Relaxed point defects in Ag2SiTe2Se (Cmc21)

Each is one defect in a periodic cell, named by the atoms that it adds and removes. Nearby atoms may have rearranged, and its site needn't be the most stable one. Unless it was free, the lattice is the bulk crystal's, which may come from another functional.

Ag in place of one Te atom (Ag17Se8Si8Te15, charge -1), relaxed in r2SCAN+rVV10:
48
Lattice="0 -7.4627 6.8729 0 -7.4627 -6.8729 13.0351 0 0" pbc="T T T"
Ag 2.825 -6.759 -5.646
Se 6.735 -6.513 -4.593
Se 0.004 -10.021 -4.387
Te 4.672 -10.084 -4.274
Te 11.097 -5.856 -4.264
Te 8.69 -9.805 -4.239
Ag 4.521 -5.216 -3.941
Ag 2.319 -8.758 -3.786
Si 6.592 -8.677 -3.614
Ag 11.053 -8.47 -3.49
Ag 8.602 -4.868 -3.489
Si 0.187 -4.778 -3.428
Ag 2.135 -6.148 -3.071
Se 6.423 -8.568 -1.162
Se 0.206 -12.137 -1.085
Te 1.985 -8.698 -0.985
Te 4.347 -5.171 -1.04
Se 12.698 -4.66 -0.855
Te 8.524 -12.601 -0.81
Te 10.877 -8.875 -0.784
Te 8.467 -5.177 -0.755
Te 10.919 -1.311 -0.751
Te 4.328 -12.687 -0.577
Te 1.882 -1.265 -0.626
Si 13.018 -9.962 -0.189
Si 6.365 -6.386 -0.231
Ag 4.338 -2.535 -0.165
Si 6.497 -13.824 -0.117
Ag 11.177 -13.539 -0.141
Ag 4.341 -9.9 -0.086
Ag 1.777 -6.061 -0.142
Ag 8.435 -2.459 -0.129
Ag 8.381 -9.966 -0.003
Si 12.896 -2.581 0.08
Ag 10.893 -6.29 0.182
Se 0.226 -10.111 2.179
Se 6.412 -6.484 2.255
Te 2.011 -5.948 2.591
Te 4.394 -9.856 2.695
Te 8.643 -9.658 2.71
Te 10.956 -6.024 2.901
Si 6.474 -8.618 3.294
Ag 8.333 -4.98 3.316
Ag 11.376 -8.754 3.392
Si 13.022 -4.745 3.41
Ag 1.97 -8.55 3.491
Ag 4.496 -5.232 3.585
Se 6.398 -8.519 5.749

Si in place of one Se atom (Ag16Se7Si9Te16, charge -2), relaxed in r2SCAN+rVV10:
48
Lattice="0 -7.4627 6.8729 0 -7.4627 -6.8729 13.0351 0 0" pbc="T T T"
Se 6.531 -6.375 -4.478
Te 4.445 -9.721 -4.178
Te 8.585 -9.715 -4.207
Te 2.024 -5.979 -4.235
Te 11.016 -5.994 -4.224
Ag 11.114 -8.624 -3.462
Si 6.519 -8.549 -3.516
Ag 1.934 -8.594 -3.423
Ag 4.495 -4.986 -3.422
Ag 8.557 -4.969 -3.4
Si -0.001 -4.798 -3.31
Se 13.031 -12.206 -1.122
Se 6.502 -8.489 -1.086
Si 13.023 -4.891 -0.992
Te 4.454 -12.673 -0.739
Te 8.58 -12.651 -0.709
Te 2.086 -8.905 -0.694
Te 10.959 -8.897 -0.729
Te 4.328 -5.258 -0.686
Te 8.718 -5.246 -0.664
Te 2.011 -1.397 -0.703
Te 11.009 -1.402 -0.729
Si 6.519 -13.842 -0.06
Ag 1.885 -13.682 -0.055
Si 13.032 -10.081 -0.069
Si 6.522 -6.281 -0.124
Si 13.024 -2.776 -0.119
Ag 4.469 -2.568 -0.071
Ag 8.536 -2.547 -0.104
Ag 11.146 -13.694 -0.049
Ag 4.589 -10.018 -0.003
Ag 8.446 -9.973 -0.032
Ag 1.752 -6.206 -0.037
Ag 11.28 -6.212 0.002
Se 0.012 -10.161 2.324
Se 6.538 -6.407 2.358
Se 0.015 -2.657 2.354
Te 4.456 -9.764 2.742
Te 8.577 -9.755 2.717
Te 2.073 -6.028 2.729
Te 10.967 -6.041 2.76
Si 0.005 -4.798 3.325
Ag 1.909 -8.695 3.44
Ag 11.133 -8.722 3.412
Si 6.518 -8.548 3.374
Ag 4.587 -4.921 3.39
Ag 8.467 -4.898 3.42
Se 6.495 -8.552 5.827

Si in place of one Se atom (Ag16Se7Si9Te16, charge -1, atomic moments summing to 0.5 μB), loosely relaxed in r2SCAN+rVV10:
48
Lattice="0 -7.4627 6.8729 0 -7.4627 -6.8729 13.0351 0 0" pbc="T T T"
Se 6.535 -6.378 -4.497
Te 4.449 -9.727 -4.175
Te 8.583 -9.72 -4.207
Te 2.034 -5.961 -4.2
Te 11.014 -5.982 -4.186
Ag 11.085 -8.628 -3.461
Si 6.518 -8.547 -3.53
Ag 1.963 -8.593 -3.434
Ag 4.532 -4.975 -3.436
Ag 8.532 -4.958 -3.416
Si 0.002 -4.758 -3.351
Se 13.02 -12.234 -1.098
Se 6.503 -8.514 -1.085
Si 13.024 -4.842 -1.005
Te 4.451 -12.657 -0.736
Te 8.591 -12.658 -0.719
Te 10.942 -8.954 -0.737
Te 2.093 -8.949 -0.712
Te 4.381 -5.245 -0.698
Te 8.657 -5.242 -0.68
Te 2.036 -1.419 -0.705
Te 10.988 -1.45 -0.733
Si 6.519 -13.84 -0.071
Si 13.032 -10.098 -0.065
Ag 1.725 -6.284 -0.063
Si 6.518 -6.347 -0.093
Si 0.001 -2.724 -0.071
Ag 4.511 -2.563 -0.058
Ag 8.491 -2.552 -0.09
Ag 1.906 -13.695 -0.04
Ag 11.123 -13.735 -0.027
Ag 4.607 -10.013 0.025
Ag 8.42 -9.997 -0.008
Ag 11.312 -6.295 -0.041
Se 0.01 -10.119 2.33
Se 6.534 -6.401 2.362
Se 0.016 -2.624 2.385
Te 8.585 -9.746 2.726
Te 2.06 -5.982 2.687
Te 10.976 -5.994 2.708
Te 4.446 -9.753 2.756
Si 0.001 -4.772 3.347
Ag 11.122 -8.665 3.41
Ag 1.92 -8.64 3.434
Si 6.517 -8.552 3.365
Ag 4.583 -4.924 3.4
Ag 8.469 -4.9 3.42
Se 6.497 -8.539 5.814

Si in place of one Te atom (Ag16Se8Si9Te15, charge -2), loosely relaxed in r2SCAN+rVV10:
48
Lattice="0 -7.4627 6.8729 0 -7.4627 -6.8729 13.0351 0 0" pbc="T T T"
Se 6.633 -6.405 -4.493
Se 0.027 -10.086 -4.429
Te 4.479 -9.794 -4.17
Te 8.611 -9.742 -4.182
Te 11.059 -5.962 -4.199
Si 0.397 -5.126 -4.215
Si 2.339 -6.139 -4.004
Ag 4.478 -5.043 -3.631
Si 6.53 -8.576 -3.527
Ag 11.093 -8.585 -3.468
Ag 1.98 -8.482 -3.531
Ag 8.562 -4.869 -3.404
Se 12.944 -12.18 -1.102
Se 6.465 -8.514 -1.08
Se 0.084 -4.679 -1.054
Te 8.51 -12.608 -0.753
Te 2.099 -8.845 -0.788
Te 4.434 -5.175 -0.829
Te 10.978 -1.502 -0.752
Te 10.987 -8.785 -0.728
Te 8.658 -5.245 -0.689
Te 4.31 -12.759 -0.591
Te 1.951 -1.269 -0.637
Si 6.467 -13.83 -0.069
Si 0.025 -10.012 -0.134
Ag 8.489 -9.926 -0.076
Si 6.504 -6.319 -0.114
Ag 8.468 -2.55 -0.064
Ag 4.409 -2.507 -0.076
Ag 10.985 -13.78 -0.048
Ag 4.523 -10.049 0.011
Ag 1.882 -6.195 0.043
Si 0 -2.711 0.027
Ag 11.359 -6.158 0.096
Ag 1.466 -13.66 0.517
Se 0.096 -10.241 2.213
Se 6.448 -6.37 2.351
Te 8.574 -9.696 2.68
Te 4.431 -9.78 2.778
Te 10.971 -6.105 2.806
Te 2.058 -6.01 2.78
Ag 11.213 -8.834 3.379
Si 6.489 -8.534 3.362
Ag 8.448 -4.948 3.361
Si 13.01 -4.803 3.379
Ag 1.877 -8.694 3.484
Ag 4.572 -4.932 3.587
Se 6.481 -8.533 5.829

Si in place of one Te atom (Ag16Se8Si9Te15, charge -1, atomic moments summing to 0.5 μB), loosely relaxed in r2SCAN+rVV10:
48
Lattice="0 -7.4627 6.8729 0 -7.4627 -6.8729 13.0351 0 0" pbc="T T T"
Se 6.63 -6.404 -4.495
Se 0.025 -10.095 -4.437
Te 4.517 -9.811 -4.191
Te 8.61 -9.749 -4.203
Te 11.059 -5.978 -4.19
Si 0.355 -5.086 -4.216
Si 2.341 -6.074 -3.968
Ag 2.069 -8.503 -3.605
Si 6.547 -8.568 -3.525
Ag 11.084 -8.612 -3.462
Ag 4.537 -5.032 -3.527
Ag 8.553 -4.868 -3.376
Se 12.987 -12.194 -1.093
Se 6.467 -8.526 -1.079
Se 0.041 -4.685 -1.069
Te 2.071 -8.783 -0.851
Te 8.501 -12.611 -0.752
Te 4.418 -5.186 -0.755
Te 10.972 -1.49 -0.756
Te 10.956 -8.794 -0.727
Te 8.64 -5.239 -0.66
Te 4.272 -12.756 -0.556
Te 1.949 -1.294 -0.639
Si 0.011 -10.002 -0.19
Si 6.451 -13.817 -0.069
Ag 11.002 -13.765 -0.05
Si 6.5 -6.345 -0.099
Ag 4.424 -2.504 -0.085
Ag 8.456 -2.537 -0.087
Ag 4.489 -10.028 -0.046
Ag 8.464 -9.948 -0.049
Ag 1.841 -6.166 0.044
Si 13.015 -2.719 0.017
Ag 11.331 -6.166 0.101
Ag 1.463 -13.747 0.57
Se 0.144 -10.232 2.163
Se 6.454 -6.392 2.371
Te 4.426 -9.785 2.726
Te 8.599 -9.693 2.696
Te 10.981 -6.092 2.813
Te 2.067 -6.011 2.767
Ag 11.265 -8.815 3.383
Si 6.496 -8.552 3.353
Ag 8.459 -4.945 3.365
Si 13.028 -4.807 3.384
Ag 1.897 -8.672 3.485
Ag 4.551 -4.95 3.611
Se 6.465 -8.522 5.801

Si in place of one Ag atom (Ag15Se8Si9Te16, charge +3), loosely relaxed in r2SCAN+rVV10:
48
Lattice="0 -7.4627 6.8729 0 -7.4627 -6.8729 13.0351 0 0" pbc="T T T"
Se 6.521 -6.443 -4.485
Te 2.053 -6.045 -4.17
Te 4.446 -9.813 -4.061
Te 8.599 -9.742 -4.111
Te 10.901 -5.987 -4.084
Ag 1.925 -8.757 -3.502
Ag 11.107 -8.654 -3.459
Si 6.518 -8.59 -3.468
Ag 4.634 -4.972 -3.453
Si 12.932 -4.733 -3.524
Ag 8.369 -4.896 -3.36
Se 0.022 -4.665 -1.137
Se 6.46 -8.524 -1.036
Se 0.258 -12.397 -0.865
Te 11.027 -9.172 -0.758
Te 2.091 -8.929 -0.769
Te 10.89 -1.346 -0.773
Te 4.339 -12.684 -0.727
Te 8.478 -12.638 -0.664
Te 8.607 -5.22 -0.657
Te 4.47 -5.102 -0.741
Te 2.071 -1.162 -0.704
Ag 1.967 -6.249 -0.353
Ag 11.1 -6.451 -0.148
Si 12.951 -2.484 -0.121
Si 6.499 -13.956 0.001
Ag 4.516 -9.977 0.028
Ag 8.406 -9.955 -0.001
Si 6.505 -6.376 -0.042
Ag 8.45 -2.557 0.035
Ag 11.148 -13.667 0.069
Si 2.053 -13.621 0.134
Si 0.109 -10.148 0.063
Ag 4.566 -2.469 0.091
Se 13.011 -2.657 2.268
Se 6.527 -6.412 2.393
Te 2.109 -5.99 2.414
Se 0.086 -10.038 2.459
Te 10.93 -5.976 2.623
Te 8.59 -9.756 2.721
Te 4.447 -9.787 2.753
Si 0.032 -4.891 3.024
Si 6.523 -8.573 3.356
Ag 11.057 -8.596 3.369
Ag 2.082 -8.496 3.417
Ag 4.52 -5.034 3.387
Ag 8.437 -4.921 3.49
Se 6.502 -8.578 5.813

Si in place of one Ag atom (Ag15Se8Si9Te16, charge +1), relaxed in r2SCAN+rVV10:
48
Lattice="0 -7.4627 6.8729 0 -7.4627 -6.8729 13.0351 0 0" pbc="T T T"
Se 6.556 -6.464 -4.469
Te 2.13 -6.02 -4.243
Te 10.981 -5.976 -4.198
Te 8.608 -9.765 -4.142
Te 4.475 -9.843 -4.034
Si 0.011 -4.759 -3.643
Ag 1.953 -8.686 -3.501
Ag 4.666 -4.902 -3.479
Si 6.54 -8.61 -3.443
Ag 11.085 -8.627 -3.445
Ag 8.465 -4.909 -3.444
Se 0.068 -4.714 -1.188
Se 12.911 -12.025 -1.147
Se 6.452 -8.595 -1.016
Te 2.018 -8.789 -0.765
Te 4.441 -5.243 -0.765
Te 11.023 -1.383 -0.791
Te 8.499 -12.671 -0.708
Te 10.859 -8.747 -0.71
Te 8.548 -5.189 -0.723
Te 4.285 -12.847 -0.634
Te 2.345 -1.658 -0.563
Si 1.861 -13.975 -0.052
Ag 11.139 -13.662 -0.053
Ag 4.392 -10.086 -0.054
Si 12.944 -9.913 -0.135
Si 6.5 -6.421 -0.068
Ag 11.141 -6.093 -0.096
Si 0.039 -2.591 -0.123
Si 6.493 -13.935 -0.007
Ag 8.446 -10.015 -0.024
Ag 1.915 -6.177 0.03
Ag 8.523 -2.519 -0.005
Ag 4.982 -2.757 0.201
Se 0.088 -10.048 2.321
Se 13.002 -2.607 2.311
Se 6.488 -6.406 2.372
Te 10.932 -5.967 2.649
Te 4.423 -9.729 2.694
Te 8.602 -9.728 2.706
Te 1.973 -5.978 2.748
Si 6.516 -8.571 3.324
Ag 11.131 -8.619 3.348
Si 12.944 -4.718 3.346
Ag 8.444 -4.957 3.429
Ag 4.492 -5.061 3.509
Ag 1.992 -8.57 3.626
Se 6.558 -8.563 5.789

Si in place of one Ag atom (Ag15Se8Si9Te16, charge +2, atomic moments summing to 0.6 μB), relaxed in r2SCAN+rVV10:
48
Lattice="0 -7.4627 6.8729 0 -7.4627 -6.8729 13.0351 0 0" pbc="T T T"
Se 6.555 -6.46 -4.471
Te 10.952 -5.966 -4.187
Te 4.465 -9.843 -4.072
Te 8.587 -9.783 -4.129
Te 2.116 -6.047 -4.145
Si 12.998 -4.745 -3.584
Ag 1.947 -8.763 -3.504
Si 6.523 -8.61 -3.457
Ag 11.043 -8.617 -3.48
Ag 4.678 -4.935 -3.457
Ag 8.435 -4.895 -3.406
Se 0.05 -4.672 -1.166
Se 0.085 -12.194 -1.116
Se 6.448 -8.559 -1.03
Te 2.065 -8.851 -0.772
Te 4.426 -5.203 -0.751
Te 10.961 -1.352 -0.784
Te 4.348 -12.758 -0.658
Te 8.512 -12.667 -0.685
Te 10.937 -8.921 -0.749
Te 8.581 -5.215 -0.698
Te 2.195 -1.39 -0.623
Si 0.001 -10.021 -0.088
Si 6.498 -6.393 -0.06
Ag 1.888 -6.221 -0.106
Ag 11.155 -6.238 -0.109
Si 12.999 -2.533 -0.094
Si 6.523 -13.956 0.007
Ag 11.198 -13.634 -0.041
Ag 4.46 -10.023 0.015
Ag 8.426 -9.994 -0.036
Ag 8.509 -2.546 0.008
Si 2.006 -13.769 0.108
Ag 4.755 -2.629 0.104
Se 12.98 -2.63 2.316
Se 0.084 -10.056 2.354
Se 6.481 -6.405 2.382
Te 2.016 -5.984 2.613
Te 10.929 -5.979 2.643
Te 4.423 -9.755 2.748
Te 8.589 -9.736 2.692
Si 6.516 -8.568 3.338
Ag 11.098 -8.625 3.345
Si 12.991 -4.797 3.27
Ag 1.996 -8.547 3.522
Ag 4.475 -5.05 3.47
Ag 8.43 -4.973 3.458
Se 6.543 -8.576 5.801
